Relaxed structures from a DFT study of CH3 adsorbed on β-Si3N4(0001) with 6.0 NH2 and 6.0 NH per nm²

They can include metastable forms and reference structures, such as a clean host or a free molecule. Learned potentials proposed many of the starting structures, and made any amorphous part.

A slab (CH48N69Si45, net moment 1 μB), relaxed in r2SCAN+rVV10 with the first 60 atoms held:
163
Lattice="13.1581 0 0 -6.5791 11.3953 0 0 0 26" pbc="T T F"
H 10.907 0.976 5
H 6.859 1.361 5
H 1.971 1.461 5
H 4.328 4.775 5
H 0.28 5.159 5
H 8.55 5.26 5
H -2.251 8.573 5
H 6.859 8.957 5
H 1.971 9.058 5
H 4.546 1.866 5.36
H -0.657 2.727 5.36
H 9.268 3.005 5.359
H -2.033 5.664 5.36
H 5.922 6.525 5.36
H 2.689 6.803 5.359
H 4.546 9.463 5.36
H -0.657 10.323 5.36
H -3.89 10.602 5.359
N 8.772 0 6.197
Si 10.487 0.212 6.197
Si 7.731 1.379 6.197
Si 1.52 2.207 6.197
N -0.203 2.392 6.197
N 4.609 2.426 6.197
N 8.752 2.779 6.197
N 2.193 3.798 6.197
Si 3.908 4.011 6.197
Si 1.152 5.177 6.197
Si 8.099 6.006 6.197
N -1.97 6.225 6.197
N 6.376 6.191 6.197
N 2.173 6.577 6.197
N -4.386 7.597 6.197
Si -2.672 7.809 6.197
Si 7.731 8.975 6.197
Si 1.52 9.804 6.197
N -0.203 9.989 6.197
N 4.609 10.023 6.197
N -4.406 10.375 6.197
N 4.386 0 7.649
N 10.985 1.02 7.649
N 1.97 1.372 7.649
N 6.782 1.406 7.649
Si 5.059 1.591 7.649
Si -1.152 2.42 7.649
Si 9.251 3.586 7.649
N -2.193 3.799 7.649
N 4.406 4.818 7.649
N 0.203 5.205 7.649
N 8.549 5.171 7.649
Si -1.52 5.389 7.649
Si 5.427 6.218 7.649
Si 2.672 7.384 7.649
N 4.386 7.597 7.649
N -2.173 8.617 7.649
N 1.97 8.969 7.649
N 6.782 9.003 7.649
Si 5.059 9.188 7.649
Si -1.152 10.017 7.649
Si -3.908 11.183 7.649
N 8.769 -0.001 9.125
Si 10.488 0.203 9.102
Si 7.737 1.39 9.103
Si 1.501 2.204 9.104
N -0.221 2.391 9.097
N 4.62 2.416 9.1
N 8.757 2.792 9.094
N 2.193 3.796 9.13
Si 3.909 3.996 9.084
Si 1.153 5.185 9.104
Si 8.091 6.005 9.103
N -1.962 6.211 9.094
N 6.363 6.188 9.092
N 2.188 6.582 9.101
N -4.386 7.596 9.123
Si -2.665 7.798 9.103
Si 7.741 8.986 9.101
Si 1.505 9.803 9.107
N -0.221 9.988 9.098
N 4.616 10.014 9.092
N -4.399 10.393 9.097
N 4.402 4.817 10.54
Si 5.421 6.226 10.543
Si 5.081 9.194 10.55
N 10.985 1.001 10.555
N 1.952 1.382 10.562
N 6.795 1.421 10.559
Si 5.083 1.587 10.563
Si -1.173 2.407 10.558
Si 9.238 3.598 10.562
N 10.957 3.798 10.647
N 0.21 5.196 10.553
N 8.517 5.169 10.558
Si -1.51 5.383 10.557
Si 2.671 7.403 10.556
N 4.392 7.606 10.635
N -2.18 8.604 10.555
N 1.958 8.976 10.564
N 6.797 9.008 10.552
Si -1.168 10.002 10.561
Si -3.914 11.201 10.562
N 4.385 0.007 10.659
N -0.174 2.409 11.943
N 8.741 2.724 11.942
Si 3.831 3.998 11.925
N -2.017 6.258 11.932
N 2.19 6.512 11.939
N -0.164 9.995 11.941
N 4.575 10.058 11.931
N -4.415 10.332 11.943
Si 10.481 0.231 12.028
Si 7.726 1.352 12.027
Si 1.512 2.193 12.031
N 4.568 2.473 11.956
Si 1.119 5.181 12.033
Si 8.118 6 12.028
N 6.399 6.213 11.961
Si -2.692 7.827 12.024
Si 7.722 8.967 12.023
Si 1.529 9.811 12.031
N 2.167 3.801 12.175
N 8.758 7.593 12.157
N 2.201 11.39 12.156
H 4.123 1.837 12.622
H 9.485 2.701 12.638
H -2.401 5.629 12.637
H 6.133 6.995 12.571
H -3.666 10.288 12.635
H -0.513 10.649 12.642
H -0.535 3.044 12.652
H 4.341 9.425 12.688
H 2.277 7.109 12.763
H 5.421 5.187 13.196
N 10.896 1.118 13.442
N 6.727 1.24 13.424
N 2.108 1.397 13.437
N 4.439 4.916 13.41
N 0.153 5.129 13.446
N 8.669 5.182 13.434
H 3.931 5.81 13.44
N -2.289 8.731 13.432
N 6.721 8.864 13.426
N 1.981 8.942 13.465
H 1.816 0.443 13.598
H 6.072 1.98 13.614
H 8.378 4.232 13.608
H -0.524 5.859 13.614
H -1.322 8.939 13.63
H 11.867 1.289 13.654
H 6.137 9.65 13.672
H 1.25 8.409 13.926
H 2.472 9.469 14.178
H 7.188 0.929 14.269
H 10.384 0.867 14.278
H 2.038 1.936 14.29
H 0.621 4.863 14.303
H 8.678 5.727 14.287
H -2.78 8.462 14.274
H 7.188 8.511 14.253
H 4.781 3.269 14.693
C 4.295 4.242 14.727
H 3.235 4.114 14.945
H 4.754 4.859 15.499

A slab (CH48N69Si45, net moment 1 μB), relaxed in r2SCAN+rVV10 with the first 60 atoms held:
163
Lattice="13.1581 0 0 -6.5791 11.3953 0 0 0 26" pbc="T T F"
H 10.907 0.976 5
H 6.859 1.361 5
H 1.971 1.461 5
H 4.328 4.775 5
H 0.28 5.159 5
H 8.55 5.26 5
H -2.251 8.573 5
H 6.859 8.957 5
H 1.971 9.058 5
H 4.546 1.866 5.36
H -0.657 2.727 5.36
H 9.268 3.005 5.359
H -2.033 5.664 5.36
H 5.922 6.525 5.36
H 2.689 6.803 5.359
H 4.546 9.463 5.36
H -0.657 10.323 5.36
H -3.89 10.602 5.359
N 8.772 0 6.197
Si 10.487 0.212 6.197
Si 7.731 1.379 6.197
Si 1.52 2.207 6.197
N -0.203 2.392 6.197
N 4.609 2.426 6.197
N 8.752 2.779 6.197
N 2.193 3.798 6.197
Si 3.908 4.011 6.197
Si 1.152 5.177 6.197
Si 8.099 6.006 6.197
N -1.97 6.225 6.197
N 6.376 6.191 6.197
N 2.173 6.577 6.197
N -4.386 7.597 6.197
Si -2.672 7.809 6.197
Si 7.731 8.975 6.197
Si 1.52 9.804 6.197
N -0.203 9.989 6.197
N 4.609 10.023 6.197
N -4.406 10.375 6.197
N 4.386 0 7.649
N 10.985 1.02 7.649
N 1.97 1.372 7.649
N 6.782 1.406 7.649
Si 5.059 1.591 7.649
Si -1.152 2.42 7.649
Si 9.251 3.586 7.649
N -2.193 3.799 7.649
N 4.406 4.818 7.649
N 0.203 5.205 7.649
N 8.549 5.171 7.649
Si -1.52 5.389 7.649
Si 5.427 6.218 7.649
Si 2.672 7.384 7.649
N 4.386 7.597 7.649
N -2.173 8.617 7.649
N 1.97 8.969 7.649
N 6.782 9.003 7.649
Si 5.059 9.188 7.649
Si -1.152 10.017 7.649
Si -3.908 11.183 7.649
N 8.769 -0.001 9.125
Si 10.488 0.203 9.102
Si 7.738 1.39 9.103
Si 1.501 2.204 9.104
N -0.221 2.391 9.097
N 4.62 2.416 9.1
N 8.757 2.792 9.094
N 2.193 3.796 9.13
Si 3.909 3.996 9.084
Si 1.153 5.185 9.103
Si 8.091 6.005 9.103
N -1.962 6.211 9.094
N 6.363 6.188 9.092
N 2.188 6.582 9.101
N -4.386 7.595 9.123
Si -2.665 7.798 9.103
Si 7.741 8.986 9.101
Si 1.505 9.804 9.107
N -0.221 9.988 9.098
N 4.616 10.014 9.092
N -4.399 10.392 9.097
N 4.402 4.817 10.541
Si 5.421 6.226 10.544
N 10.985 1.001 10.555
N 1.952 1.382 10.562
N 6.796 1.422 10.559
Si 5.083 1.586 10.562
Si -1.173 2.407 10.558
Si 9.238 3.598 10.561
N 10.956 3.798 10.647
N 0.21 5.195 10.553
N 8.517 5.169 10.559
Si -1.51 5.383 10.557
Si 2.671 7.403 10.556
N 4.393 7.606 10.635
N -2.18 8.604 10.555
N 1.958 8.976 10.564
N 6.797 9.009 10.552
Si 5.081 9.193 10.55
Si -1.168 10.002 10.56
Si -3.915 11.2 10.562
N 4.385 0.007 10.658
N -0.174 2.41 11.943
N 8.741 2.725 11.942
Si 3.832 3.996 11.926
N -2.016 6.258 11.933
N 2.19 6.513 11.939
N -0.164 9.996 11.941
N 4.574 10.058 11.931
N -4.416 10.332 11.943
Si 10.481 0.231 12.028
Si 7.726 1.353 12.027
Si 1.512 2.194 12.031
N 4.569 2.472 11.954
Si 1.119 5.181 12.032
Si 8.118 6 12.028
N 6.399 6.212 11.961
Si -2.691 7.826 12.024
Si 7.722 8.966 12.023
Si 1.528 9.811 12.031
N 2.167 3.802 12.175
N 8.758 7.593 12.157
N 2.2 11.39 12.156
H 4.127 1.834 12.621
H 9.485 2.701 12.639
H -2.399 5.629 12.638
H 6.132 6.992 12.573
H -3.667 10.288 12.635
H -0.513 10.649 12.642
H -0.535 3.046 12.652
H 4.336 9.425 12.688
H 2.279 7.108 12.763
H 5.427 5.166 13.207
N 10.897 1.118 13.442
N 6.73 1.244 13.427
N 2.111 1.398 13.435
N 4.441 4.91 13.414
N 0.155 5.131 13.447
N 8.671 5.183 13.434
H 3.945 5.811 13.441
N -2.289 8.731 13.431
N 6.722 8.862 13.426
N 1.982 8.941 13.465
H 1.815 0.446 13.602
H 11.869 1.291 13.649
H 6.088 1.994 13.626
H 8.38 4.233 13.61
H -0.521 5.861 13.615
H -1.322 8.939 13.63
H 6.137 9.647 13.673
H 1.252 8.405 13.924
H 2.469 9.47 14.178
H 7.197 0.93 14.268
H 10.391 0.86 14.28
H 2.05 1.942 14.287
H 0.625 4.868 14.303
H 8.681 5.729 14.286
H -2.781 8.463 14.274
H 7.189 8.509 14.253
H 4.722 3.245 14.691
C 4.278 4.238 14.73
H 3.215 4.154 14.957
H 4.769 4.831 15.501

A slab (CH48N69Si45, net moment 1 μB), relaxed in r2SCAN+rVV10 with the first 60 atoms held:
163
Lattice="13.1581 0 0 -6.5791 11.3953 0 0 0 26" pbc="T T F"
H 10.907 0.976 5
H 6.859 1.361 5
H 1.971 1.461 5
H 4.328 4.775 5
H 0.28 5.159 5
H 8.55 5.26 5
H -2.251 8.573 5
H 6.859 8.957 5
H 1.971 9.058 5
H 4.546 1.866 5.36
H -0.657 2.727 5.36
H 9.268 3.005 5.359
H -2.033 5.664 5.36
H 5.922 6.525 5.36
H 2.689 6.803 5.359
H 4.546 9.463 5.36
H -0.657 10.323 5.36
H -3.89 10.602 5.359
N 8.772 0 6.197
Si 10.487 0.212 6.197
Si 7.731 1.379 6.197
Si 1.52 2.207 6.197
N -0.203 2.392 6.197
N 4.609 2.426 6.197
N 8.752 2.779 6.197
N 2.193 3.798 6.197
Si 3.908 4.011 6.197
Si 1.152 5.177 6.197
Si 8.099 6.006 6.197
N -1.97 6.225 6.197
N 6.376 6.191 6.197
N 2.173 6.577 6.197
N -4.386 7.597 6.197
Si -2.672 7.809 6.197
Si 7.731 8.975 6.197
Si 1.52 9.804 6.197
N -0.203 9.989 6.197
N 4.609 10.023 6.197
N -4.406 10.375 6.197
N 4.386 0 7.649
N 10.985 1.02 7.649
N 1.97 1.372 7.649
N 6.782 1.406 7.649
Si 5.059 1.591 7.649
Si -1.152 2.42 7.649
Si 9.251 3.586 7.649
N -2.193 3.799 7.649
N 4.406 4.818 7.649
N 0.203 5.205 7.649
N 8.549 5.171 7.649
Si -1.52 5.389 7.649
Si 5.427 6.218 7.649
Si 2.672 7.384 7.649
N 4.386 7.597 7.649
N -2.173 8.617 7.649
N 1.97 8.969 7.649
N 6.782 9.003 7.649
Si 5.059 9.188 7.649
Si -1.152 10.017 7.649
Si -3.908 11.183 7.649
N 8.774 0 9.123
Si 10.493 0.201 9.104
Si 7.741 1.389 9.101
Si 1.505 2.211 9.09
N -0.218 2.387 9.098
N 4.609 2.414 9.096
N 8.759 2.794 9.096
N 2.189 3.797 9.133
Si 3.911 4.006 9.104
Si 1.157 5.193 9.106
Si 8.084 6.006 9.103
N -1.957 6.212 9.097
N 6.358 6.191 9.096
N 2.181 6.591 9.096
N -4.388 7.598 9.124
Si -2.667 7.795 9.101
Si 7.735 8.984 9.103
Si 1.51 9.805 9.102
N -0.216 9.987 9.093
N 4.619 10.012 9.095
N -4.399 10.389 9.096
Si 5.082 1.586 10.547
Si -3.897 11.187 10.549
N 10.985 1.005 10.558
N 1.966 1.373 10.551
N 6.797 1.406 10.553
Si -1.173 2.406 10.556
Si 9.243 3.607 10.559
N 4.389 4.819 10.553
N 0.221 5.213 10.564
N 8.536 5.181 10.555
Si -1.5 5.387 10.563
Si 5.413 6.213 10.558
Si 2.668 7.404 10.559
N -2.178 8.605 10.553
N 1.953 8.976 10.555
N 6.796 9.028 10.558
Si 5.073 9.193 10.562
Si -1.156 9.997 10.553
N -2.186 11.39 10.648
N -2.192 3.8 10.653
N 4.387 7.605 10.651
Si 1.539 2.267 11.948
N -0.15 2.411 11.935
N 4.571 2.473 11.91
N 8.735 2.738 11.938
N 6.424 6.212 11.935
N -2.003 6.259 11.942
N 2.167 6.531 11.939
N -0.155 10 11.935
N 4.572 10.067 11.941
Si 10.47 0.237 12.032
Si 7.727 1.364 12.018
Si 3.918 4.044 12.033
Si 1.136 5.179 12.043
Si 8.12 6.01 12.025
Si -2.679 7.823 12.019
Si 7.712 8.956 12.028
Si 1.542 9.799 12.027
N -4.404 10.34 11.962
N 2.206 3.806 12.197
N -4.385 7.607 12.163
N 2.184 11.393 12.163
H 9.483 2.699 12.633
H -0.498 3.073 12.631
H -2.401 5.63 12.639
H 6.071 6.861 12.638
H 4.197 9.435 12.647
H -3.601 10.184 12.581
H 2.889 6.546 12.656
H -0.542 10.6 12.657
H 4.789 1.98 12.764
H 1.589 0.257 13.111
N 10.85 1.158 13.435
N 0.153 5.068 13.442
N 8.698 5.205 13.431
N -2.266 8.749 13.421
N 6.729 8.892 13.436
N 2.101 8.99 13.438
N 1.766 1.227 13.467
N 6.737 1.351 13.453
N 4.356 4.889 13.454
H 8.415 4.255 13.615
H 5.314 5.134 13.648
H -1.285 8.88 13.623
H 6.075 9.637 13.624
H 11.806 1.355 13.695
H -0.518 5.791 13.651
H 1.757 8.067 13.656
H 3.759 0.601 13.801
H 6.461 2.263 13.8
H 0.973 1.476 14.093
H 7.17 0.847 14.218
H 10.322 0.913 14.263
C 2.985 1.167 14.314
H 0.585 4.706 14.283
H 3.816 4.731 14.292
H 8.718 5.754 14.279
H -2.761 8.467 14.259
H 7.205 8.613 14.284
H 2.185 9.555 14.272
H 3.333 2.177 14.532
H 2.729 0.667 15.25

A slab (CH48N69Si45, net moment 1 μB), relaxed in r2SCAN+rVV10 with the first 60 atoms held:
163
Lattice="13.1581 0 0 -6.5791 11.3953 0 0 0 26" pbc="T T F"
H 10.907 0.976 5
H 6.859 1.361 5
H 1.971 1.461 5
H 4.328 4.775 5
H 0.28 5.159 5
H 8.55 5.26 5
H -2.251 8.573 5
H 6.859 8.957 5
H 1.971 9.058 5
H 4.546 1.866 5.36
H -0.657 2.727 5.36
H 9.268 3.005 5.359
H -2.033 5.664 5.36
H 5.922 6.525 5.36
H 2.689 6.803 5.359
H 4.546 9.463 5.36
H -0.657 10.323 5.36
H -3.89 10.602 5.359
N 8.772 0 6.197
Si 10.487 0.212 6.197
Si 7.731 1.379 6.197
Si 1.52 2.207 6.197
N -0.203 2.392 6.197
N 4.609 2.426 6.197
N 8.752 2.779 6.197
N 2.193 3.798 6.197
Si 3.908 4.011 6.197
Si 1.152 5.177 6.197
Si 8.099 6.006 6.197
N -1.97 6.225 6.197
N 6.376 6.191 6.197
N 2.173 6.577 6.197
N -4.386 7.597 6.197
Si -2.672 7.809 6.197
Si 7.731 8.975 6.197
Si 1.52 9.804 6.197
N -0.203 9.989 6.197
N 4.609 10.023 6.197
N -4.406 10.375 6.197
N 4.386 0 7.649
N 10.985 1.02 7.649
N 1.97 1.372 7.649
N 6.782 1.406 7.649
Si 5.059 1.591 7.649
Si -1.152 2.42 7.649
Si 9.251 3.586 7.649
N -2.193 3.799 7.649
N 4.406 4.818 7.649
N 0.203 5.205 7.649
N 8.549 5.171 7.649
Si -1.52 5.389 7.649
Si 5.427 6.218 7.649
Si 2.672 7.384 7.649
N 4.386 7.597 7.649
N -2.173 8.617 7.649
N 1.97 8.969 7.649
N 6.782 9.003 7.649
Si 5.059 9.188 7.649
Si -1.152 10.017 7.649
Si -3.908 11.183 7.649
N 8.772 0 9.131
Si 10.493 0.2 9.102
Si 7.738 1.39 9.102
Si 1.506 2.208 9.102
N -0.219 2.392 9.095
N 4.617 2.413 9.095
N 8.76 2.792 9.095
N 2.193 3.798 9.131
Si 3.914 3.999 9.102
Si 1.159 5.189 9.102
Si 8.085 6.006 9.102
N -1.962 6.211 9.095
N 6.36 6.19 9.095
N 2.181 6.59 9.095
N -4.386 7.597 9.131
Si -2.665 7.797 9.102
Si 7.738 8.987 9.102
Si 1.506 9.805 9.102
N -0.219 9.989 9.095
N 4.617 10.01 9.095
N -4.399 10.389 9.095
N 10.99 1.003 10.557
N 1.951 1.377 10.556
N 6.795 1.419 10.556
Si 5.075 1.587 10.557
Si -1.163 2.408 10.557
Si 9.246 3.602 10.557
N -2.193 3.799 10.649
N 4.411 4.801 10.556
N 0.216 5.218 10.557
N 8.531 5.175 10.557
Si -1.504 5.386 10.557
Si 5.416 6.207 10.556
Si 2.667 7.4 10.557
N 4.386 7.597 10.649
N -2.168 8.599 10.556
N 1.953 8.973 10.556
N 6.795 9.016 10.557
Si 5.075 9.184 10.557
Si -1.164 10.005 10.556
Si -3.913 11.199 10.557
N 4.386 0 10.651
N -0.158 2.419 11.938
N 4.563 2.453 11.939
N 8.753 2.725 11.939
N 6.422 6.218 11.938
N -2.016 6.251 11.938
N 2.174 6.523 11.938
N -0.156 10.017 11.937
N 4.562 10.049 11.939
N -4.406 10.321 11.938
Si 10.477 0.227 12.02
Si 7.724 1.362 12.017
Si 1.537 2.209 12.02
Si 3.898 4.026 12.019
Si 1.144 5.161 12.02
Si 8.117 6.007 12.02
Si -2.681 7.823 12.02
Si 7.723 8.959 12.019
Si 1.538 9.805 12.019
N 8.772 0 12.184
N 2.193 3.799 12.183
N -4.386 7.597 12.184
H 4.139 1.821 12.617
H 9.51 2.68 12.62
H -0.497 3.096 12.621
H -2.43 5.618 12.622
H 2.93 6.48 12.621
H 6.082 6.894 12.621
H 4.146 9.416 12.621
H -3.646 10.272 12.617
H -0.494 10.695 12.619
N 10.916 1.129 13.428
N 6.721 1.296 13.427
N 2.103 1.375 13.42
N 4.337 4.927 13.428
N 0.144 5.09 13.427
N 8.678 5.175 13.427
N -2.242 8.729 13.424
N 6.723 8.889 13.428
N 2.098 8.974 13.428
H 1.8 0.423 13.561
H 11.896 1.334 13.562
H 6.063 2.053 13.556
H 8.366 4.224 13.563
H 5.317 5.132 13.561
H -0.521 5.838 13.565
H 1.784 8.023 13.56
H -1.265 8.937 13.565
H 6.056 9.635 13.565
H 10.486 0.805 14.282
H 7.223 1.096 14.281
H 2.093 1.904 14.28
H 3.907 4.603 14.282
H 0.637 4.871 14.281
H 8.62 5.711 14.282
H -2.685 8.431 14.282
H 7.215 8.668 14.282
H 2.027 9.508 14.282
H 4.662 0.116 14.806
C -2.326 11.384 15.797
H -3.31 10.955 15.921
H 4.818 0.285 16.668
